Relaxed crystal structures

Pt2GaO6 (P42/mnm), relaxed in r2SCAN:
{"group": "P4_2/mnm", "cell": {"a": 4.511, "c": 9.308}, "sites": [["Ga", "2a", 0, 0, 0], ["Pt", "4e", 0, 0, 0.3321], ["O", "4f", 0.3071, 0.3071, 0], ["O", "8j", 0.3085, 0.3085, 0.3365]]}

ZnPt2O6 (P42/mnm), relaxed in r2SCAN:
{"group": "P4_2/mnm", "cell": {"a": 4.532, "c": 9.412}, "sites": [["Zn", "2a", 0, 0, 0], ["Pt", "4e", 0, 0, 0.3321], ["O", "4f", 0.312, 0.312, 0], ["O", "8j", 0.3049, 0.3049, 0.3326]]}

Pt2RhO6 (P42/mnm), relaxed in r2SCAN:
{"group": "P4_2/mnm", "cell": {"a": 4.523, "c": 9.423}, "sites": [["Rh", "2a", 0, 0, 0], ["Pt", "4e", 0, 0, 0.3331], ["O", "4f", 0.3068, 0.3068, 0], ["O", "8j", 0.3087, 0.3087, 0.334]]}

Pt2AlO6 (P42/mnm), relaxed in r2SCAN:
{"group": "P4_2/mnm", "cell": {"a": 4.469, "c": 9.154}, "sites": [["Al", "2a", 0, 0, 0], ["Pt", "4e", 0, 0, 0.3321], ["O", "4f", 0.3009, 0.3009, 0], ["O", "8j", 0.3102, 0.3102, 0.3406]]}

Pt2GaO6 (P42/mnm), relaxed in PBEsol:
{"group": "P4_2/mnm", "cell": {"a": 4.499, "c": 9.317}, "sites": [["Ga", "2a", 0, 0, 0], ["Pt", "4e", 0, 0, 0.3321], ["O", "4f", 0.308, 0.308, 0], ["O", "8j", 0.3085, 0.3085, 0.3361]]}

AgPt2O6 (P42/mnm), relaxed in r2SCAN:
{"group": "P4_2/mnm", "cell": {"a": 4.549, "c": 9.757}, "sites": [["Ag", "2a", 0, 0, 0], ["Pt", "4e", 0, 0, 0.3322], ["O", "4f", 0.3157, 0.3157, 0], ["O", "8j", 0.3052, 0.3052, 0.3275]]}

Pd2IrO6 (P42/mnm), relaxed in PBEsol:
{"group": "P4_2/mnm", "cell": {"a": 4.514, "c": 9.466}, "sites": [["Ir", "2a", 0, 0, 0], ["Pd", "4e", 0, 0, 0.3338], ["O", "4f", 0.299, 0.299, 0], ["O", "8j", 0.3101, 0.3101, 0.3356]]}

PdIr2O6 (P42/mnm), relaxed in r2SCAN:
{"group": "P4_2/mnm", "cell": {"a": 4.514, "c": 9.478}, "sites": [["Pd", "2a", 0, 0, 0], ["Ir", "4e", 0, 0, 0.3332], ["O", "4f", 0.3126, 0.3126, 0], ["O", "8j", 0.3028, 0.3028, 0.3295]]}

AgBi2O6 (P42/mnm), relaxed in PBEsol:
{"group": "P4_2/mnm", "cell": {"a": 4.898, "c": 10.277}, "sites": [["Ag", "2a", 0, 0, 0], ["Bi", "4e", 0, 0, 0.3333], ["O", "4f", 0.3043, 0.3043, 0], ["O", "8j", 0.3062, 0.3062, 0.3308]]}

PtIr2O6 (P42/mnm), relaxed in r2SCAN:
{"group": "P4_2/mnm", "cell": {"a": 4.513, "c": 9.485}, "sites": [["Pt", "2a", 0, 0, 0], ["Ir", "4e", 0, 0, 0.3334], ["O", "4f", 0.3112, 0.3112, 0], ["O", "8j", 0.3065, 0.3065, 0.332]]}

RhIr2O6 (P42/mnm), relaxed in r2SCAN:
{"group": "P4_2/mnm", "cell": {"a": 4.49, "c": 9.41}, "sites": [["Rh", "2a", 0, 0, 0], ["Ir", "4e", 0, 0, 0.3333], ["O", "4f", 0.3106, 0.3106, 0], ["O", "8j", 0.3062, 0.3062, 0.3326]]}

GaIr2O6 (P42/mnm), no spin, relaxed in r2SCAN:
{"group": "P4_2/mnm", "cell": {"a": 4.482, "c": 9.304}, "sites": [["Ga", "2a", 0, 0, 0], ["Ir", "4e", 0, 0, 0.3315], ["O", "4f", 0.3081, 0.3081, 0], ["O", "8j", 0.3058, 0.3058, 0.3343]]}

AlIr2O6 (Pbcn), relaxed in r2SCAN:
{"group": "Pbcn", "cell": {"a": 4.298, "b": 16.438, "c": 5.061}, "sites": [["Ir", "4c", 0, 0.0479, 0.25], ["Al", "4c", 0, 0.383, 0.25], ["Ir", "4c", 0, 0.713, 0.25], ["O", "8d", 0.2655, 0.1276, 0.4291], ["O", "8d", 0.2569, 0.4597, 0.4122], ["O", "8d", 0.2707, 0.7965, 0.4102]]}

AlIr2O6 (C2/m), relaxed in r2SCAN:
{"group": "C2/m", "cell": {"a": 8.74, "b": 6.317, "c": 6.97, "beta": 109.87}, "sites": [["Al", "2a", 0, 0, 0], ["Al", "2c", 0, 0, 0.5], ["Ir", "4i", 0.3313, 0, 0.3309], ["Ir", "4i", 0.3265, 0, 0.829], ["O", "4i", 0.0914, 0, 0.7898], ["O", "4i", 0.4358, 0, 0.1284], ["O", "4i", 0.7771, 0, 0.4693], ["O", "4h", 0, 0.3042, 0.5], ["O", "8j", 0.3366, 0.3066, 0.8402]]}

AlIr2O6 (P21/c), relaxed in r2SCAN:
{"group": "P2_1/c", "cell": {"a": 7.526, "b": 4.461, "c": 5.386, "beta": 91.78}, "sites": [["Al", "2a", 0, 0, 0], ["Ir", "4e", 0.3258, 0.0004, 0.3261], ["O", "4e", 0.0948, 0.3013, 0.7861], ["O", "4e", 0.4334, 0.3085, 0.1257], ["O", "4e", 0.7768, 0.3092, 0.4748]]}
